Relaxed crystal structures

Ca2Y2Se5 (P-3m1), relaxed in r2SCAN+rVV10:
{"group": "P-3m1", "cell": {"a": 4.15, "c": 16.414}, "sites": [["Se", "1a", 0, 0, 0], ["Ca", "2d", "1/3", "2/3", 0.1044], ["Se", "2d", "2/3", "1/3", 0.2084], ["Y", "2c", 0, 0, 0.3218], ["Se", "2d", "1/3", "2/3", 0.4034]]}

Y2Sn2Se5 (P-3m1), relaxed in r2SCAN+rVV10:
{"group": "P-3m1", "cell": {"a": 4.179, "c": 16.625}, "sites": [["Se", "1a", 0, 0, 0], ["Sn", "2d", "1/3", "2/3", 0.1055], ["Se", "2d", "2/3", "1/3", 0.2136], ["Y", "2c", 0, 0, 0.3251], ["Se", "2d", "1/3", "2/3", 0.4045]]}

ThHf2Se6 (P-31m), relaxed in r2SCAN+rVV10:
{"group": "P-31m", "cell": {"a": 6.837, "c": 6.212}, "sites": [["Th", "1a", 0, 0, 0], ["Hf", "2c", "1/3", "2/3", 0], ["Se", "6k", 0.3577, 0, 0.2483]]}

BaY2Hf4Se12 (P-31m), relaxed in r2SCAN+rVV10:
{"group": "P-31m", "cell": {"a": 6.725, "c": 13.978}, "sites": [["Ba", "1a", 0, 0, 0], ["Y", "2e", 0, 0, 0.2894], ["Hf", "4h", "1/3", "2/3", 0.2785], ["Se", "6k", 0.346, 0, 0.1654], ["Se", "6k", 0.6396, 0, 0.388]]}

BaY2Hf4Se12 (C2/m), no spin, relaxed in r2SCAN+rVV10:
{"group": "C2/m", "cell": {"a": 6.744, "b": 11.651, "c": 14.117, "beta": 99.9}, "sites": [["Ba", "2a", 0, 0, 0], ["Y", "4i", 0.4211, 0, 0.282], ["Hf", "8j", 0.4215, 0.3337, 0.2802], ["Se", "4i", 0.724, 0, 0.1648], ["Se", "8j", 0.205, 0.1761, 0.1645], ["Se", "4i", 0.105, 0, 0.3882], ["Se", "8j", 0.6372, 0.1774, 0.3878]]}

BaY2Hf4Se12 (C2/m), relaxed in r2SCAN+rVV10:
{"group": "C2/m", "cell": {"a": 6.744, "b": 11.651, "c": 14.117, "beta": 99.9}, "sites": [["Ba", "2a", 0, 0, 0], ["Y", "4i", 0.4212, 0, 0.282], ["Hf", "8j", 0.4216, 0.3337, 0.2802], ["Se", "4i", 0.724, 0, 0.1648], ["Se", "8j", 0.205, 0.1761, 0.1645], ["Se", "4i", 0.105, 0, 0.3882], ["Se", "8j", 0.6372, 0.1774, 0.3877]]}

BaY2Hf4Se12 (C2/m), relaxed in r2SCAN:
{"group": "C2/m", "cell": {"a": 6.784, "b": 11.712, "c": 14.437, "beta": 99.7}, "sites": [["Ba", "2a", 0, 0, 0], ["Y", "4i", 0.4206, 0, 0.2786], ["Hf", "8j", 0.4208, 0.3337, 0.2765], ["Se", "4i", 0.7256, 0, 0.164], ["Se", "8j", 0.2048, 0.1754, 0.1637], ["Se", "4i", 0.1024, 0, 0.3817], ["Se", "8j", 0.6356, 0.1777, 0.3812]]}

CaY2HfSe6 (C2/m), relaxed in r2SCAN+rVV10:
{"group": "C2/m", "cell": {"a": 6.986, "b": 11.999, "c": 13.184, "beta": 100.23}, "sites": [["Ca", "4g", 0, 0.3299, 0], ["Hf", "4i", 0.4241, 0, 0.2708], ["Y", "8j", 0.4224, 0.3333, 0.2688], ["Se", "4i", 0.694, 0, 0.1385], ["Se", "8j", 0.2167, 0.1613, 0.1368], ["Se", "4i", 0.1472, 0, 0.3786], ["Se", "8j", 0.6163, 0.1563, 0.3797]]}

CaY2HfSe6 (C2/m), no spin, relaxed in r2SCAN+rVV10:
{"group": "C2/m", "cell": {"a": 6.848, "b": 12.097, "c": 7.1, "beta": 107.92}, "sites": [["Ca", "2a", 0, 0, 0], ["Hf", "2d", 0, 0.5, 0.5], ["Y", "4h", 0, 0.1669, 0.5], ["Se", "4i", 0.7443, 0, 0.2666], ["Se", "8j", 0.2704, 0.1574, 0.2671]]}

SrY2HfSe6 (C2/m), relaxed in r2SCAN+rVV10:
{"group": "C2/m", "cell": {"a": 7.027, "b": 12.08, "c": 13.505, "beta": 100.15}, "sites": [["Sr", "4g", 0, 0.3299, 0], ["Hf", "4i", 0.4254, 0, 0.2768], ["Y", "8j", 0.4239, 0.3331, 0.2756], ["Se", "4i", 0.6993, 0, 0.149], ["Se", "8j", 0.2185, 0.1602, 0.1474], ["Se", "4i", 0.1483, 0, 0.3812], ["Se", "8j", 0.6167, 0.156, 0.3824]]}

CaY2HfSe6 (C2/m), relaxed in r2SCAN+rVV10:
{"group": "C2/m", "cell": {"a": 6.85, "b": 12.1, "c": 7.102, "beta": 107.94}, "sites": [["Ca", "2a", 0, 0, 0], ["Hf", "2d", 0, 0.5, 0.5], ["Y", "4h", 0, 0.1669, 0.5], ["Se", "4i", 0.7444, 0, 0.2666], ["Se", "8j", 0.2703, 0.1573, 0.2672]]}

CaY2HfSe6 (Pmn21), relaxed in r2SCAN+rVV10:
{"group": "Pmn2_1", "cell": {"a": 4.007, "b": 10.947, "c": 10.758}, "sites": [["Hf", "2a", 0, 0.7316, 0.313], ["Y", "2a", 0, 0.2392, 0.1904], ["Y", "2a", 0, 0.0551, 0.5005], ["Ca", "2a", 0, 0.5522, 1.0038], ["Se", "2a", 0, 0.794, 0.8789], ["Se", "2a", 0, 0.2857, 0.6428], ["Se", "2a", 0, 0.6419, 0.5515], ["Se", "2a", 0, 0.1384, 0.9388], ["Se", "2a", 0, 0.9734, 0.1969], ["Se", "2a", 0, 0.4922, 0.2956]]}

CaY2HfSe6 (Fdd2), relaxed in r2SCAN+rVV10:
{"group": "Fdd2", "cell": {"a": 8.002, "b": 11.313, "c": 24.122}, "sites": [["Ca", "8a", 0, 0, 0.25], ["Hf", "8a", 0, 0, 0.7459], ["Y", "8a", 0, 0, 0.0831], ["Y", "8a", 0, 0, 0.9153], ["Se", "16b", 0.2496, 0.0133, -0.0018], ["Se", "16b", 0.2594, -0.0012, 0.167], ["Se", "16b", 0.232, -0.0007, 0.8268]]}
